Relaxed surfaces of SnSb2Bi2 (P-3m1)

Miller indices refer to the conventional cell with roughly a = 4.4 Å, c = 28.8 Å. A slab's termination, or an adsorbate's site, needn't be the most stable one. Unless it was free, the lattice is the bulk crystal's, which may come from another functional.

A (01-15) slab (24 Bi, 24 Sb and 12 Sn atoms), relaxed in r2SCAN with the first 30 atoms held:
60
Lattice="4.4514 0 0 -2.2257 34.7494 0 0 0 24.7245" pbc="T T F"
Bi 2.226 21.866 10.438
Bi 2.226 17.166 10.482
Sn 2.226 26.348 10.538
Bi 2.226 12.422 10.556
Sb 0 23.901 10.625
Sb 2.226 7.498 10.75
Sb 0 19.179 10.685
Sb 2.226 2.741 10.832
Sb 0 14.421 10.767
Sn 0 28.334 10.758
Sb 0 32.767 10.892
Bi 0 4.753 11.035
Bi 0 9.497 10.961
Sn 2.226 30.32 10.979
Bi 0 0.054 11.079
Bi 0 24.004 13.645
Bi 0 19.305 13.689
Sn 0 28.487 13.746
Bi 0 14.56 13.763
Sb 2.226 26.04 13.833
Sb 2.226 21.317 13.892
Sb 0 4.879 14.04
Sb 0 9.636 13.957
Sb 2.226 16.56 13.975
Sn 2.226 30.473 13.966
Sb 0 0.156 14.1
Bi 2.226 6.891 14.243
Bi 2.226 11.636 14.169
Sn 0 32.459 14.187
Bi 2.226 2.192 14.287
Sb 2.226 21.562 7.445
Sb 2.226 16.765 7.514
Sb 2.226 11.955 7.625
Bi 0 19.589 7.649
Sn 2.226 26.102 7.579
Bi 0 14.818 7.716
Sn 0 24.162 7.681
Bi 2.226 7.062 7.806
Bi 0 10.017 7.779
Sn 0 28.047 7.771
Bi 2.226 2.366 7.885
Sb 0 5.131 7.916
Bi 0 32.515 7.916
Sb 0 0.42 7.986
Sb 2.226 30.528 8.051
Sb 0 23.637 16.739
Sb 0 28.279 16.674
Sb 0 18.926 16.808
Bi 2.226 21.692 16.839
Bi 2.226 26.292 16.808
Bi 0 14.041 16.946
Bi 2.226 16.996 16.918
Bi 0 9.239 17.009
Sn 2.226 30.76 16.954
Sn 2.226 34.645 17.043
Bi 0 4.468 17.076
Sb 2.226 12.103 17.1
Sn 0 32.705 17.146
Sb 2.226 7.293 17.21
Sb 2.226 2.496 17.28

A (01-11) slab (18 Bi, 18 Sb and 9 Sn atoms), relaxed in r2SCAN with the first 17 atoms held:
45
Lattice="4.4514 0 0 -2.2257 29.1693 0 0 0 25.6053" pbc="T T F"
Sb 2.226 26.266 10.733
Sb 2.226 4.432 11.051
Sb 0 12.499 11.272
Bi 2.226 20.79 11.463
Sn 0 28.502 11.731
Bi 0 6.178 12.115
Bi 2.226 14.201 12.341
Sb 0 22.508 12.53
Sn 0 1.019 12.803
Sb 2.226 8.699 13.075
Bi 0 17.006 13.264
Bi 2.226 25.03 13.49
Sn 2.226 2.705 13.874
Bi 0 10.417 14.142
Sb 2.226 18.709 14.333
Sb 0 26.775 14.554
Sb 0 4.941 14.872
Sb 0 3.621 7.31
Sb 2.226 11.398 7.513
Bi 0 19.725 7.794
Sn 2.226 27.755 8.113
Bi 2.226 5.387 8.158
Bi 0 13.185 8.359
Sb 2.226 21.554 8.562
Sn 2.226 0.301 9.005
Sb 0 7.86 9.422
Bi 2.226 16.092 9.641
Sn 0 2.105 9.786
Bi 2.226 9.743 10.02
Bi 0 24.338 10.022
Sb 0 17.98 10.241
Sb 2.226 13.227 15.365
Bi 2.226 6.869 15.583
Bi 0 21.464 15.585
Sn 2.226 29.102 15.819
Bi 0 15.115 15.965
Sb 2.226 23.347 16.183
Sn 2.226 1.737 16.6
Sb 0 9.653 17.043
Bi 2.226 18.022 17.246
Bi 0 25.82 17.447
Sn 0 3.452 17.493
Bi 2.226 11.482 17.812
Sb 0 19.809 18.092
Sb 2.226 27.586 18.295
